Relaxed point defects in CuGaAlPO6 (Cc)

Each is one defect in a periodic cell, named by the atoms that it adds and removes. Nearby atoms may have rearranged, and its site needn't be the most stable one. Unless it was free, the lattice is the bulk crystal's, which may come from another functional.

One Cu vacancy (Al6Cu5Ga6O36P6, charge -1), loosely relaxed in r2SCAN:
59
Lattice="1.5566 -8.5134 5.2564 1.5566 8.5134 5.2564 -10.618 0 5.2806" pbc="T T T"
Ga -0.54 2.508 2.818
O -1.934 -1.744 3.922
Cu -1.882 0.083 4.025
O -1.8 1.927 4.029
O -4.612 2.445 4.148
Al 0.945 -5.983 5.016
Al -3.078 2.591 4.99
O -2.098 -4.406 5.233
O 1.217 -4.256 5.346
O -2.864 4.288 5.39
Ga -1.801 -2.607 5.523
O -8.231 -2.347 6.238
O -0.159 -2.382 6.306
O 0.913 -6.811 6.503
P -7.083 -3.287 6.534
O -3.147 1.766 6.536
P 1.011 -3.336 6.558
Cu -3.091 -0.067 6.573
P -3.069 5.229 6.588
O -5.832 -2.437 6.744
O -3.053 -1.914 6.653
O 0.991 6.566 6.656
O -1.839 6.084 6.801
Al -4.331 -2.581 7.619
Al -0.272 5.975 7.605
O 0.752 -4.159 7.828
O -7.36 -4.1 7.817
O -3.374 4.396 7.851
O -4.069 -4.273 8.003
O -8.129 4.226 7.987
O -0.114 4.258 8.018
Ga -7.133 -5.899 8.153
Ga -3.064 2.605 8.159
O -5.466 -6.152 8.912
O -1.434 2.343 8.95
O -9.525 2.372 8.965
O -8.411 -6.585 9.231
P -4.298 -5.216 9.193
O -4.385 -1.76 9.163
Cu -4.351 0.068 9.211
P -8.349 3.304 9.202
P -0.264 3.3 9.201
O -8.411 6.769 9.161
O -4.331 1.909 9.259
O -7.102 2.437 9.386
O 0.989 2.462 9.368
Al -5.596 2.585 10.245
O -4.587 -4.394 10.465
O -8.568 4.147 10.463
O -5.281 4.269 10.613
Ga -4.324 -2.598 10.79
Ga -8.406 5.974 10.83
O -2.685 -2.343 11.571
O -5.622 1.761 11.786
O -5.602 -1.92 11.879
Cu -5.622 -0.071 11.856
O -8.367 -2.467 12.033
Al -6.854 -2.592 12.896
Cu -6.826 0.083 14.402

One Ga vacancy (Al6Cu6Ga5O36P6, charge -3), loosely relaxed in r2SCAN:
59
Lattice="1.5566 -8.5134 5.2564 1.5566 8.5134 5.2564 -10.618 0 5.2806" pbc="T T T"
Cu -0.75 -0.301 1.169
O -2.001 -1.82 3.754
Cu -1.942 0.022 3.988
O -4.757 2.414 4.208
O -1.895 1.744 4.319
O -2.137 -4.394 5.065
Al -3.196 2.465 5.066
Al 0.861 -6.019 5.22
Ga -1.776 -2.591 5.4
O -3.113 4.198 5.461
O 1.162 -4.379 5.701
O -0.094 -2.26 5.975
O -8.197 -2.334 6.16
O 0.398 -7.127 6.386
Cu -3.125 -0.084 6.491
O -4.325 6.092 6.534
O 1.046 6.373 6.538
O -3.057 -1.957 6.561
P -3.116 5.154 6.64
O -1.863 6.019 6.645
P -7.069 -3.224 6.651
P 0.976 -3.177 6.663
O -3.449 1.738 6.683
O -5.883 -2.333 7.016
Al -0.322 5.89 7.478
Al -4.259 -2.538 7.659
O -0.136 4.194 7.845
O -7.521 -4.027 7.888
O -7.984 4.336 7.872
O -4.065 -4.244 8.019
O -3.217 4.372 7.97
O 0.667 -3.497 8.071
Ga -7.301 -5.84 8.236
Ga -3 2.545 8.242
O -9.077 2.17 8.681
O -5.563 -6.082 8.825
O -1.29 2.232 8.839
P -8.108 3.222 8.96
O -6.646 2.676 9.101
P -0.2 3.288 9.077
O -8.455 6.772 9.095
P -4.377 -5.197 9.186
O -4.182 -1.74 9.218
O 1.125 2.6 9.244
Cu -4.151 0.085 9.402
O -8.405 -6.561 9.452
O -4.039 1.915 9.606
Al -5.443 2.67 10.323
O -8.337 4.006 10.32
O -4.73 -4.348 10.427
Ga -8.317 5.798 10.645
Ga -4.327 -2.596 10.837
O -5.054 4.314 10.817
O -8.312 -2.358 11.802
O -5.6 -1.804 11.845
Cu -5.691 0.032 11.842
O -5.819 1.863 11.838
Al -6.897 -2.546 12.789
Cu -6.934 0.091 14.592

One Ga vacancy (Al6Cu6Ga5O36P6, charge -2, atomic moments summing to 1 μB), relaxed in r2SCAN:
59
Lattice="1.5566 -8.5134 5.2564 1.5566 8.5134 5.2564 -10.618 0 5.2806" pbc="T T T"
Cu -0.625 -0.307 1.01
Cu -1.453 0.633 3.055
O -1.799 -1.558 3.62
O -4.699 2.445 4.151
O -2.178 1.183 4.617
O -2.148 -4.168 5.077
Al -3.239 2.398 5.146
Al 0.881 -5.99 5.334
Ga -1.721 -2.332 5.273
O -2.909 4.101 5.49
O 1.229 -4.349 5.722
O -0.013 -2.185 5.874
O -8.235 -2.385 6.276
O 0.996 6.379 6.368
O -3.03 -1.833 6.49
O 0.58 -7.106 6.634
Cu -3.168 0.017 6.593
P -3.058 5.135 6.6
P -7.07 -3.287 6.667
P 0.877 -3.175 6.694
O -1.808 5.996 6.683
O -3.558 1.808 6.792
O -5.846 -2.409 6.896
Al -0.249 5.911 7.492
Al -4.216 -2.542 7.557
O 0.055 4.234 7.93
O -7.984 4.26 7.927
O -4.046 -4.251 7.952
O -7.433 -4.062 7.955
O 0.277 -3.612 7.967
O -3.289 4.443 7.964
Ga -7.288 -5.878 8.3
Ga -3.079 2.64 8.335
O -9.274 2.192 8.686
O -5.522 -6.115 8.805
O -1.35 2.405 8.915
P -8.212 3.148 9.002
P -4.346 -5.192 9.13
O -4.215 -1.74 9.125
O -8.29 6.749 9.118
O -6.814 2.477 9.187
P -0.209 3.395 9.191
Cu -4.186 0.083 9.329
O -8.438 -6.603 9.523
O 1.014 2.566 9.534
O -4.122 1.904 9.647
O -4.704 -4.358 10.377
Al -5.567 2.568 10.371
O -8.43 3.934 10.361
Ga -8.265 5.716 10.647
Ga -4.318 -2.597 10.748
O -5.21 4.233 10.799
O -2.686 -2.447 11.582
O -5.618 -1.878 11.795
Cu -5.721 -0.039 11.854
O -5.893 1.787 11.919
O -8.401 -2.39 12.11
Al -6.852 -2.612 12.826
Cu -6.837 0.059 14.576

One Al vacancy (Al5Cu6Ga6O36P6, charge -3), loosely relaxed in r2SCAN:
59
Lattice="1.5566 -8.5134 5.2564 1.5566 8.5134 5.2564 -10.618 0 5.2806" pbc="T T T"
Cu -0.523 -0.012 1.189
Ga -0.577 2.651 2.918
O -1.883 -1.756 3.772
Cu -1.888 0.069 3.844
O -1.923 1.903 3.912
O 0.916 2.378 3.876
O -4.63 2.418 4.086
Al 1.198 -5.809 5.019
O -2.12 -4.429 4.964
Al -3.139 2.526 4.98
Ga -1.899 -2.644 5.381
O -2.875 4.213 5.377
O 1.404 -4.118 5.495
O -0.262 -2.368 6.194
O 0.987 6.666 6.4
O 0.984 -6.679 6.527
O -3.197 -1.995 6.49
Cu -3.163 -0.139 6.522
O -3.139 1.691 6.504
O -4.319 5.911 6.498
P 0.934 -3.214 6.642
P -3.036 5.091 6.632
O -1.835 6.04 6.716
P -7.333 -3.009 6.804
O -5.99 -2.259 7.006
O 2.037 -2.254 7.056
O -8.565 -2.147 7.2
Al -0.216 5.997 7.435
Al -4.396 -2.579 7.637
O -7.247 -4.201 7.772
O 0.488 -4.1 7.819
Ga -7.132 -6.045 7.897
O -4.047 -4.282 7.913
O -3.081 4.23 7.89
O 0.203 4.351 7.851
O -8.567 4.256 8.005
Ga -2.88 2.384 8.235
O -1.007 2.274 8.517
O -5.409 -6.255 8.65
P -0.028 3.333 8.97
P -4.332 -5.28 9.051
O -4.203 -1.874 9.221
O -7.183 2.5 9.198
P -8.412 3.284 9.241
O -8.189 6.791 9.249
O 1.285 2.653 9.322
O -8.141 -6.527 9.407
Cu -4.005 -0.039 9.406
O -3.693 1.693 9.613
O -4.714 -4.498 10.325
O -8.694 4.177 10.499
O -6.042 5.184 10.609
Ga -4.366 -2.744 10.822
Ga -8.043 5.871 10.879
O -5.744 -2.116 11.802
Cu -5.793 -0.25 11.789
O -6.037 1.484 11.788
Al -6.945 -2.551 12.994
Cu -6.64 0.121 14.547

One Al vacancy (Al5Cu6Ga6O36P6, charge -2, atomic moments summing to 1 μB), loosely relaxed in r2SCAN:
59
Lattice="1.5566 -8.5134 5.2564 1.5566 8.5134 5.2564 -10.618 0 5.2806" pbc="T T T"
Cu -0.525 -0.024 1.206
Ga -0.533 2.623 2.936
O -1.85 -1.763 3.79
Cu -1.859 0.056 3.883
O -1.883 1.888 3.943
O 0.983 2.348 3.853
O -4.608 2.43 4.035
Al 1.156 -5.831 5.017
O -2.115 -4.422 4.995
Al -3.132 2.534 4.966
Ga -1.873 -2.642 5.409
O -2.863 4.216 5.376
O 1.362 -4.142 5.472
O -0.25 -2.375 6.254
O -4.296 5.956 6.443
O 0.978 6.667 6.396
O 1.004 -6.707 6.533
O -3.181 -1.968 6.506
Cu -3.167 -0.12 6.514
O -3.179 1.701 6.501
P 0.948 -3.243 6.647
P -3.036 5.103 6.622
O -1.823 6.027 6.743
P -7.341 -2.964 6.761
O -5.993 -2.224 6.954
O -8.571 -2.106 7.168
Al -0.204 5.973 7.453
Al -4.415 -2.564 7.614
O -7.249 -4.165 7.727
O 0.541 -4.13 7.836
Ga -7.131 -5.979 7.916
O -4.064 -4.261 7.899
O -3.147 4.248 7.881
O 0.206 4.326 7.876
O -8.43 4.202 8.01
Ga -2.934 2.419 8.229
O -5.413 -6.243 8.636
O -1.077 2.293 8.559
P -4.32 -5.275 9.028
P -0.058 3.319 9
O -4.278 -1.852 9.212
O -8.203 6.812 9.206
O 1.232 2.59 9.347
P -8.362 3.265 9.282
O -8.181 -6.534 9.376
Cu -4.121 -0.024 9.409
O -7.131 2.488 9.366
O -3.801 1.699 9.567
O -4.693 -4.512 10.319
O -8.732 4.208 10.481
O -6.07 5.225 10.57
Ga -4.346 -2.769 10.802
Ga -8.057 5.887 10.859
O -5.703 -2.102 11.81
Cu -5.76 -0.247 11.831
O -6.03 1.46 11.855
O -8.525 -2.315 12.308
Al -6.907 -2.617 12.983
Cu -6.657 0.127 14.467

One interstitial O atom (Al6Cu6Ga6O37P6, charge -2), loosely relaxed in r2SCAN:
61
Lattice="1.5566 -8.5134 5.2564 1.5566 8.5134 5.2564 -10.618 0 5.2806" pbc="T T T"
Cu -0.446 -0.098 1.387
Ga -0.48 2.578 2.998
O -1.838 -1.824 3.909
Cu -1.843 0.008 3.941
O -1.85 1.845 3.977
O 1.01 2.249 4.053
O -4.595 2.429 4.067
Al -3.102 2.563 4.958
Al 1.032 -5.942 5.066
O -2.115 -4.42 5.221
O 1.236 -4.25 5.44
O -2.745 4.223 5.358
Ga -1.809 -2.629 5.569
O -0.168 -2.378 6.336
O -8.184 -2.271 6.28
O -3.149 1.755 6.519
P -2.949 5.221 6.517
O 1.131 -6.78 6.609
P -7.034 -3.216 6.619
Cu -3.105 -0.073 6.605
P 1.006 -3.32 6.662
O -3.074 -1.912 6.66
O -1.641 6.009 6.696
O 1.113 6.573 6.661
O -5.82 -2.355 6.944
O -6.446 5.352 7.581
Al -0.167 5.871 7.615
O 0.553 -4.218 7.849
Al -4.276 -2.532 7.793
O -3.177 4.416 7.823
O -4.029 -4.274 7.908
O -7.407 -4.061 7.856
Ga -7.123 -5.87 8.122
Ga -3.051 2.615 8.141
O -8.7 4.117 8.063
O 0.116 4.186 8.054
O -5.44 -6.151 8.804
O -1.368 2.332 8.888
P -4.276 -5.195 9.122
O -8.402 6.78 9.103
P -0.204 3.256 9.237
O -8.375 -6.568 9.257
O -4.176 -1.769 9.346
Cu -4.301 0.066 9.32
O -4.326 1.955 9.258
O -7.12 2.556 9.326
P -8.461 3.289 9.3
O 1.012 2.383 9.548
Al -5.599 2.725 10.186
O -4.559 -4.382 10.355
O -8.537 4.15 10.586
O -5.181 4.365 10.689
Ga -8.263 5.973 10.717
Ga -4.416 -2.603 11.155
O -6.132 -1.679 11.308
O -2.505 -2.333 11.473
Cu -5.941 0.078 11.551
O -5.746 1.897 11.724
O -8.409 -2.494 12.25
Al -6.594 -2.668 12.802
Cu -6.829 0.089 14.397

One interstitial O atom (Al6Cu6Ga6O37P6, charge -1, atomic moments summing to 0.9 μB), loosely relaxed in r2SCAN:
61
Lattice="1.5566 -8.5134 5.2564 1.5566 8.5134 5.2564 -10.618 0 5.2806" pbc="T T T"
Cu -0.458 -0.097 1.395
Ga -0.479 2.568 2.995
O -1.852 -1.821 3.914
Cu -1.845 0.008 3.938
O -1.851 1.845 3.966
O 1.026 2.259 4.04
O -4.614 2.424 4.101
Al -3.097 2.549 4.956
Al 1.025 -5.953 5.065
O -2.141 -4.42 5.226
O -2.753 4.217 5.34
O 1.263 -4.259 5.424
Ga -1.806 -2.635 5.564
O -0.156 -2.393 6.321
O -8.188 -2.259 6.268
O -3.141 1.747 6.517
P -2.957 5.202 6.506
O 1.146 -6.783 6.607
P 1.013 -3.333 6.637
P -7.044 -3.209 6.603
Cu -3.088 -0.077 6.595
O -3.056 -1.912 6.668
O -1.662 5.99 6.71
O 1.088 6.574 6.672
O -5.822 -2.36 6.92
O -6.47 5.502 7.521
Al -0.185 5.866 7.628
O 0.607 -4.208 7.848
O -7.417 -4.054 7.841
Al -4.281 -2.539 7.753
O -3.247 4.399 7.799
O -4.027 -4.268 7.943
Ga -7.138 -5.851 8.14
Ga -3.032 2.603 8.136
O -8.63 4.127 8.074
O 0.107 4.184 8.064
O -5.454 -6.145 8.813
O -1.368 2.323 8.891
P -4.285 -5.206 9.137
O -8.423 6.768 9.127
O -8.387 -6.581 9.248
P -0.211 3.254 9.247
O -4.236 -1.761 9.311
Cu -4.303 0.077 9.294
O -4.316 1.952 9.259
O -7.095 2.559 9.331
P -8.442 3.283 9.318
O 1.002 2.386 9.566
Al -5.577 2.72 10.197
O -4.59 -4.394 10.384
O -8.521 4.145 10.596
O -5.2 4.372 10.667
Ga -8.284 5.971 10.754
Ga -4.349 -2.622 11.028
O -2.513 -2.343 11.447
O -6.034 -1.661 11.43
Cu -5.863 0.087 11.617
O -5.724 1.895 11.738
O -8.39 -2.488 12.19
Al -6.693 -2.67 12.848
Cu -6.852 0.079 14.427

One interstitial Cu atom (Al6Cu7Ga6O36P6, charge +1), loosely relaxed in r2SCAN:
61
Lattice="1.5566 -8.5134 5.2564 1.5566 8.5134 5.2564 -10.618 0 5.2806" pbc="T T T"
Cu -0.726 -0.1 1.252
Ga -0.573 2.602 2.82
O -1.749 -1.715 3.932
Cu -1.738 0.104 4.002
O -1.7 1.946 4.075
O -4.52 2.527 4.097
Al 0.883 -5.98 4.942
Al -3.018 2.612 4.988
O -1.995 -4.331 5.248
O 1.151 -4.288 5.323
O -2.699 4.29 5.444
Ga -1.689 -2.536 5.568
O -8.363 -2.406 6.345
O -0.005 -2.266 6.269
O 0.823 -6.792 6.489
P 1.04 -3.346 6.527
O -3.131 1.778 6.523
P -3.141 5.261 6.534
O 0.814 6.571 6.509
P -7.157 -3.316 6.553
O -5.892 -2.474 6.626
O -3.04 -1.903 6.617
Cu -3.082 -0.055 6.577
O -1.966 5.98 7.142
Al -4.379 -2.583 7.501
O -3.838 4.376 7.672
Al -0.299 5.934 7.68
O 0.633 -4.132 7.787
O -7.338 -4.12 7.851
Cu -5.736 4.339 7.902
O -4.112 -4.256 7.966
O 0.059 4.26 8.03
Ga -3.152 2.625 8.133
O -7.643 4.269 8.126
Ga -7.072 -5.901 8.259
O -9.401 2.499 8.542
O -5.419 -6.128 9.033
O -4.537 -1.716 9.019
O -1.544 2.57 8.963
Cu -4.466 0.105 9.081
P -4.24 -5.177 9.185
O -4.438 1.942 9.213
P -8.288 3.268 9.202
P -0.256 3.35 9.224
O -8.416 6.746 9.158
O -8.422 -6.599 9.257
O 0.888 2.362 9.401
O -7.205 2.295 9.624
Al -5.62 2.504 10.357
O -8.784 4.129 10.362
O -4.458 -4.32 10.461
Ga -4.302 -2.489 10.637
O -5.471 4.235 10.605
Ga -8.445 5.909 10.79
O -2.589 -2.231 11.298
O -5.459 -1.923 11.924
Cu -5.486 -0.081 11.948
O -5.492 1.739 11.902
O -8.22 -2.691 12.032
Al -6.729 -2.601 12.896
Cu -6.86 0.067 14.452

One interstitial Al atom (Al7Cu6Ga6O36P6, charge +3), loosely relaxed in r2SCAN:
61
Lattice="1.5566 -8.5134 5.2564 1.5566 8.5134 5.2564 -10.618 0 5.2806" pbc="T T T"
Cu -0.441 -0.038 1.389
Ga -0.529 2.693 2.933
Cu -1.91 0.155 3.85
O -2.048 -1.679 3.853
O -1.891 1.996 3.935
O 1.017 2.609 3.924
O -4.758 2.333 4.187
O -0.856 -5.566 4.845
O -2.975 -4.141 4.95
Al -3.2 2.51 4.94
Al 0.922 -5.816 5.094
O 1.55 -4.216 5.408
Ga -1.785 -2.438 5.476
O -2.955 4.108 5.669
O -7.847 -2.325 5.9
O -0.084 -2.427 5.956
O -5.333 -2.783 6.2
P -6.85 -3.365 6.281
O -3.233 1.61 6.448
P 1.073 -3.263 6.509
O -4.304 6.038 6.546
O 1.091 -6.722 6.581
Cu -3.066 -0.18 6.665
P -3.073 5.19 6.714
O 1.169 6.607 6.707
O -2.865 -1.994 6.84
O -1.805 5.995 6.83
O -7.12 -4.086 7.561
Al -0.203 5.996 7.587
O 0.59 -4.076 7.724
Al -4.172 -2.701 7.715
O -4.183 -4.399 8.037
Ga -3.015 2.338 8.05
O 0.02 4.323 8.14
O -8.209 4.352 8.053
Ga -7.254 -5.917 8.152
O -3.238 4.378 8.162
O -1.334 2.284 8.794
O -5.667 -6.157 9.039
O -8.738 -6.457 9.06
O -4.441 -1.869 9.205
O -7.098 2.445 9.222
P -8.303 3.399 9.245
O -8.425 6.894 9.216
P -4.43 -5.301 9.274
Cu -4.309 -0.044 9.257
O -4.218 1.807 9.287
P -0.444 3.417 9.259
Al -3.196 4.687 9.954
Al -5.635 2.383 10.127
O -4.931 4.12 10.336
O -4.612 -4.44 10.532
O -8.194 4.198 10.572
Ga -8.186 6.029 10.794
Ga -4.382 -2.658 10.882
Cu -5.643 -0.031 11.832
O -5.689 1.804 11.752
O -5.615 -1.866 11.926
O -8.45 -2.291 12.164
Al -6.901 -2.468 12.937
Cu -7.047 0.204 14.416

One interstitial Al atom (Al7Cu6Ga6O36P6, charge +2, atomic moments summing to 0.4 μB), loosely relaxed in r2SCAN:
61
Lattice="1.5566 -8.5134 5.2564 1.5566 8.5134 5.2564 -10.618 0 5.2806" pbc="T T T"
Cu -0.439 -0.074 1.379
Ga -0.409 2.555 2.946
O -1.879 -1.765 3.884
Cu -1.826 0.074 3.904
O -1.805 1.924 3.958
O -0.869 -5.781 4.766
O -2.899 -4.24 4.84
Al -3.175 2.531 4.841
Al 0.888 -5.886 5.067
O 1.368 -4.241 5.405
Ga -1.895 -2.595 5.502
O -2.908 4.163 5.481
O -0.291 -2.59 6.298
O -3.326 1.635 6.346
Cu -3.264 -0.183 6.441
P -6.959 -3.232 6.466
O 1.09 -6.771 6.555
P 1.012 -3.341 6.595
O -3.182 -2.013 6.632
P -2.99 5.142 6.627
O -4.182 6.066 6.555
O 1.181 6.598 6.718
O -1.704 5.91 6.808
O -5.9 -2.281 6.981
O -7.508 -4.171 7.514
Al -0.129 5.912 7.612
Al -4.357 -2.539 7.806
O 0.802 -4.172 7.873
Ga -3.02 2.305 7.971
O -8.167 4.344 8.021
O -3.193 4.258 7.986
O -4.324 -4.259 8.063
O 0.158 4.232 8.091
Ga -7.231 -5.906 8.183
O -1.291 2.216 8.601
O -9.34 2.322 8.948
O -8.718 -6.494 9.059
O -8.559 6.866 9.149
O -5.675 -6.057 9.151
P -0.407 3.307 9.16
P -8.297 3.401 9.223
O -3.161 -6.076 9.28
P -4.413 -5.206 9.275
O -4.179 -1.761 9.339
O -4.158 1.904 9.309
Cu -4.182 0.06 9.381
O -6.929 2.762 9.479
Al -3.094 4.992 9.711
Al -5.41 2.611 10.281
O -8.723 4.194 10.473
O -4.476 -4.405 10.587
O -4.631 4.318 10.602
Ga -8.319 5.969 10.713
Ga -4.276 -2.619 10.958
O -6.475 6.037 10.99
O -5.47 1.797 11.807
O -5.613 -1.875 11.919
Cu -5.546 -0.034 11.852
O -8.488 -2.332 12.077
Al -6.937 -2.49 12.876
Cu -7.072 0.174 14.371

One interstitial P atom (Al6Cu6Ga6O36P7, charge +3), loosely relaxed in r2SCAN:
61
Lattice="1.5566 -8.5134 5.2564 1.5566 8.5134 5.2564 -10.618 0 5.2806" pbc="T T T"
Cu -0.547 -0.021 1.392
Ga -0.545 2.738 2.831
Cu -1.776 0.15 3.655
O 0.969 2.424 3.775
O -1.864 1.949 3.867
O -2.235 -1.722 3.97
O -4.63 2.358 4.169
P -3.631 -0.837 4.399
Al 0.997 -5.913 4.938
Al -3.096 2.586 4.958
O -2.232 -4.507 5.253
O 1.266 -4.215 5.295
O -2.803 4.253 5.372
Ga -1.773 -2.844 5.711
O -0.123 -2.273 6.072
O -8.264 -2.316 6.304
O 1.007 -6.728 6.508
P -7.104 -3.281 6.514
P 1.035 -3.244 6.453
Cu -3.207 -0.128 6.545
O -3.106 1.683 6.488
P -3.085 5.2 6.549
O -3.14 -1.97 6.581
O -5.833 -2.435 6.667
O -1.853 6.091 6.778
O 0.993 6.66 6.755
Al -0.326 5.851 7.527
O 0.588 -4.028 7.707
Al -4.429 -2.671 7.652
O -7.314 -4.095 7.806
O -3.324 4.373 7.827
O -4.045 -4.328 8.01
Ga -7.097 -5.896 8.108
Ga -3.099 2.58 8.134
O -8.261 4.265 8.076
O 0.008 4.281 8.128
O -1.418 2.311 8.831
O -5.477 -6.202 8.913
O -8.404 -6.592 9.18
P -4.307 -5.278 9.202
O -4.385 -1.775 9.151
Cu -4.411 0.043 9.184
O -4.423 1.875 9.163
P -0.274 3.227 9.217
O -8.508 6.797 9.205
P -8.444 3.338 9.289
O 0.97 2.411 9.467
O -7.221 2.462 9.47
Al -5.649 2.596 10.208
O -4.58 -4.437 10.463
O -8.711 4.181 10.559
O -5.377 4.29 10.572
Ga -4.361 -2.646 10.794
Ga -8.363 5.957 10.837
O -2.696 -2.391 11.531
O -5.586 1.743 11.744
Cu -5.601 -0.072 11.827
O -5.603 -1.91 11.907
O -8.372 -2.387 12.006
Al -6.88 -2.564 12.914
Cu -6.866 0.093 14.421

O in place of one Cu atom (Al6Cu5Ga6O37P6, charge -1), loosely relaxed in r2SCAN:
60
Lattice="1.5566 -8.5134 5.2564 1.5566 8.5134 5.2564 -10.618 0 5.2806" pbc="T T T"
O 0.081 -2.493 2.175
Ga -0.58 2.545 2.748
O 0.995 2.452 3.728
O -2.012 -1.734 3.898
Cu -1.964 0.092 3.94
O -1.892 1.935 3.889
O -4.687 2.419 4.26
Al 0.927 -5.945 4.952
Al -3.082 2.586 4.964
O -2.074 -4.361 5.301
O 1.232 -4.219 5.259
O -2.842 4.288 5.312
Ga -1.771 -2.552 5.51
O -8.094 -2.262 6.028
O -0.089 -2.3 6.205
O 1.001 -6.783 6.433
P -7.015 -3.256 6.416
P 1.042 -3.298 6.474
O -3.01 1.78 6.521
P -3.017 5.232 6.513
O 0.787 6.938 6.454
Cu -3.011 -0.052 6.601
O -5.739 -2.465 6.681
O -2.978 -1.898 6.718
O -1.75 6.031 6.727
Al -4.285 -2.584 7.639
Al -0.213 5.926 7.626
O 0.725 -4.123 7.73
O -7.407 -4.046 7.684
O -3.38 4.41 7.768
O -0.284 4.194 8.047
Ga -7.151 -5.829 8.101
O -4.033 -4.267 8.075
Ga -3.079 2.631 8.141
O -8.136 4.263 8.063
O -5.539 -6.062 8.973
O -8.491 -6.532 9.09
Cu -4.439 0.079 9.125
O -4.461 1.918 9.096
O -1.558 2.366 9.141
O -4.438 -1.748 9.172
O -8.48 6.818 9.186
P -4.327 -5.187 9.27
P -0.347 3.3 9.282
P -8.439 3.363 9.275
O 0.911 2.456 9.41
O -7.22 2.481 9.539
Al -5.617 2.595 10.203
O -4.602 -4.342 10.528
O -8.715 4.241 10.506
O -5.215 4.271 10.519
Ga -4.293 -2.547 10.819
Ga -8.338 6.028 10.862
O -2.599 -2.295 11.488
O -5.528 1.791 11.753
Cu -5.573 -0.038 11.879
O -8.31 -2.474 11.982
O -5.542 -1.886 11.957
Al -6.84 -2.559 12.925
Cu -6.896 0.132 14.336

O in place of one Cu atom (Al6Cu5Ga6O37P6, charge -3), loosely relaxed in r2SCAN:
60
Lattice="1.5566 -8.5134 5.2564 1.5566 8.5134 5.2564 -10.618 0 5.2806" pbc="T T T"
Al -1.885 -1.341 2.207
O -1.839 0.393 2.215
Ga -0.706 1.927 2.499
O -1.967 -1.601 3.982
O -1.586 2.097 4.206
O -4.468 2.601 4.212
Cu -1.897 0.243 4.326
Al 1.062 -6 4.816
O 1.236 -4.235 5.055
Al -2.893 2.765 5.068
O -2.089 -4.42 5.286
Ga -1.795 -2.623 5.441
O -2.776 4.483 5.489
O 1.703 -6.783 6.165
O -8.264 -2.5 6.203
O -0.126 -2.477 6.23
P 0.924 -3.586 6.422
P -7.05 -3.352 6.491
Cu -2.967 0.02 6.579
O -3.018 1.901 6.602
O -5.827 -2.45 6.705
O -3.009 -1.875 6.65
P -2.991 5.41 6.698
O 1.014 6.48 6.69
O -1.871 6.405 6.87
O 0.455 -4.616 7.43
Al -4.299 -2.545 7.586
O -7.241 -4.185 7.774
O -4.068 -4.24 8.002
O -0.315 3.879 8.006
O -7.963 4.106 8.034
O -3.243 4.542 7.951
Ga -6.987 -5.993 8.074
Ga -2.913 2.721 8.232
O -9.539 2.24 8.777
O -5.344 -6.18 8.938
Cu -4.323 0.108 9.05
O -4.4 1.954 9.046
O -8.423 6.68 9.138
P -4.212 -5.176 9.211
O -4.361 -1.737 9.151
P -8.428 3.153 9.175
P -0.324 3.16 9.303
O -1.562 2.187 9.359
O -7.185 2.32 9.575
O 0.93 2.307 9.6
Al -5.571 2.524 10.179
O -8.774 4.055 10.379
O -4.589 -4.351 10.456
O -5.226 4.204 10.575
Ga -4.306 -2.562 10.803
Ga -8.489 5.843 10.814
O -2.727 -2.281 11.692
O -5.348 1.675 11.701
O -5.708 -1.994 11.826
Cu -5.606 -0.142 11.828
O -8.437 -2.83 12.172
Al -6.871 -2.764 12.906
O -6.943 1.869 14.067
Cu -6.872 0.013 14.26

O in place of one Cu atom (Al6Cu5Ga6O37P6, charge -2, atomic moments summing to 0.9 μB), loosely relaxed in r2SCAN:
60
Lattice="1.5566 -8.5134 5.2564 1.5566 8.5134 5.2564 -10.618 0 5.2806" pbc="T T T"
Al -1.861 -1.505 2.256
O -1.724 0.273 2.407
Ga -0.635 1.997 2.541
O -1.964 -1.631 4.041
O -1.615 2.05 4.198
O -4.455 2.606 4.207
Cu -1.941 0.221 4.288
Al 1.037 -6.007 4.787
O 1.226 -4.263 5.108
Al -2.897 2.803 5.058
O -2.102 -4.459 5.331
Ga -1.812 -2.675 5.506
O -2.738 4.501 5.475
O 1.529 -6.883 6.149
O -8.239 -2.477 6.187
O -0.152 -2.503 6.276
P 0.937 -3.575 6.459
P -7.035 -3.348 6.466
Cu -2.966 0.04 6.616
O -2.947 1.883 6.57
O -5.806 -2.45 6.669
O -3.012 -1.825 6.662
P -3.009 5.415 6.687
O 1.037 6.405 6.702
O -1.877 6.388 6.914
O 0.504 -4.596 7.502
Al -4.311 -2.532 7.589
O -7.232 -4.176 7.75
O -3.313 4.52 7.906
Ga -6.972 -5.982 8.049
O -4.015 -4.215 7.996
O -0.456 3.929 8.04
O -7.985 4.112 8.004
Ga -2.91 2.728 8.217
O -9.543 2.253 8.769
O -5.324 -6.154 8.907
O -4.413 1.956 8.998
O -4.374 -1.713 9.143
Cu -4.36 0.121 9.071
O -8.418 6.697 9.141
P -4.198 -5.156 9.197
P -8.416 3.168 9.16
P -0.367 3.161 9.311
O -1.582 2.164 9.359
O -7.186 2.315 9.535
O 0.919 2.338 9.51
Al -5.573 2.541 10.148
O -4.565 -4.333 10.444
O -8.762 4.05 10.373
O -5.228 4.221 10.534
Ga -4.316 -2.541 10.795
Ga -8.446 5.839 10.795
O -2.713 -2.254 11.642
O -5.341 1.691 11.67
O -5.709 -1.973 11.821
Cu -5.607 -0.122 11.816
O -8.44 -2.788 12.174
Al -6.867 -2.739 12.905
O -6.913 1.886 14.08
Cu -6.847 0.03 14.268
